Relaxed surfaces of ScTe2Cu (P3m1)

Miller indices refer to the conventional cell with roughly a = 4.2 Å, c = 6.9 Å. A slab's termination, or an adsorbate's site, needn't be the most stable one. Unless it was free, the lattice is the bulk crystal's, which may come from another functional.

A (11-20) slab (7 Cu, 7 Sc and 14 Te atoms), relaxed in r2SCAN:
28
Lattice="6.7657 0 0 0 7.291 0 0 0 27.5283" pbc="T T F"
Te 1.587 4.944 7.233
Te 5.277 2.223 7.276
Sc 0.006 7.228 7.925
Cu 2.978 2.979 8.04
Sc 0.012 3.569 9.344
Cu 2.525 5.976 9.366
Te 1.878 1.224 9.574
Te 5.103 5.954 9.691
Te 5.243 2.429 11.636
Te 1.749 4.853 11.615
Cu 2.685 2.456 11.708
Sc 6.762 7.277 11.748
Te 1.817 1.191 13.764
Sc 0.044 3.632 13.764
Cu 2.567 6.009 13.764
Te 5.155 6.032 13.764
Cu 2.685 2.456 15.82
Sc 6.762 7.277 15.78
Te 5.243 2.429 15.893
Te 1.749 4.853 15.913
Te 5.103 5.954 17.838
Te 1.878 1.224 17.955
Sc 0.012 3.569 18.185
Cu 2.525 5.976 18.163
Cu 2.978 2.979 19.489
Sc 0.006 7.228 19.603
Te 5.277 2.223 20.253
Te 1.587 4.944 20.295

A (01-13) slab (7 Cu, 7 Sc and 14 Te atoms), relaxed in r2SCAN with the first 9 atoms held:
28
Lattice="4.2094 0 0 -2.1047 12.86 0 0 0 28.0579" pbc="T T F"
Sc 0 6.211 12.232
Te 2.105 4.347 12.936
Cu 2.105 12.755 13.204
Te 0 11.28 13.279
Sc 2.105 9.311 14.15
Te 0 7.447 14.854
Cu 2.105 2.995 15.122
Te 0 1.52 15.197
Sc 0 12.412 16.068
Te 2.105 1.758 7.374
Cu 0 2.704 8.454
Sc 2.105 12.667 8.589
Te 0 10.834 8.877
Te 0 5.144 9.144
Sc 2.105 3.034 10.296
Cu 2.105 5.783 10.421
Te 0 1.24 11.04
Cu 0 9.718 11.184
Te 2.105 8.186 11.308
Te 2.105 10.498 16.771
Te 2.105 4.707 16.985
Cu 0 6.391 17.225
Sc 0 2.603 18.072
Cu 2.105 8.269 18.063
Te 2.105 0.761 18.663
Te 0 7.761 19.418
Sc 2.105 5.598 19.616
Te 0 3.905 20.606

A (01-12) slab (6 Cu, 6 Sc and 12 Te atoms), relaxed in r2SCAN with the first 8 atoms held:
24
Lattice="4.2094 0 0 0 9.9465 0 0 0 28.1055" pbc="T T F"
Te 2.105 7.458 12.409
Cu 0 8.92 12.62
Sc 0 5.358 12.885
Te 2.105 3.393 13.216
Te 0 0.183 14.889
Cu 2.105 1.645 15.1
Sc 2.105 8.031 15.365
Te 0 6.065 15.696
Te 2.105 2.013 7.288
Te 2.105 7.978 8.028
Sc 0 9.841 8.144
Cu 0 2.81 8.435
Te 0 4.87 9.905
Cu 2.105 6.387 10.014
Sc 2.105 2.773 10.423
Te 0 0.794 10.819
Te 2.105 2.922 17.287
Cu 0 4.578 17.815
Sc 0 0.701 17.893
Te 2.105 8.668 18.193
Cu 2.105 6.224 19.015
Sc 2.105 3.296 20.031
Te 0 5.454 20.246
Te 0 1.431 20.654
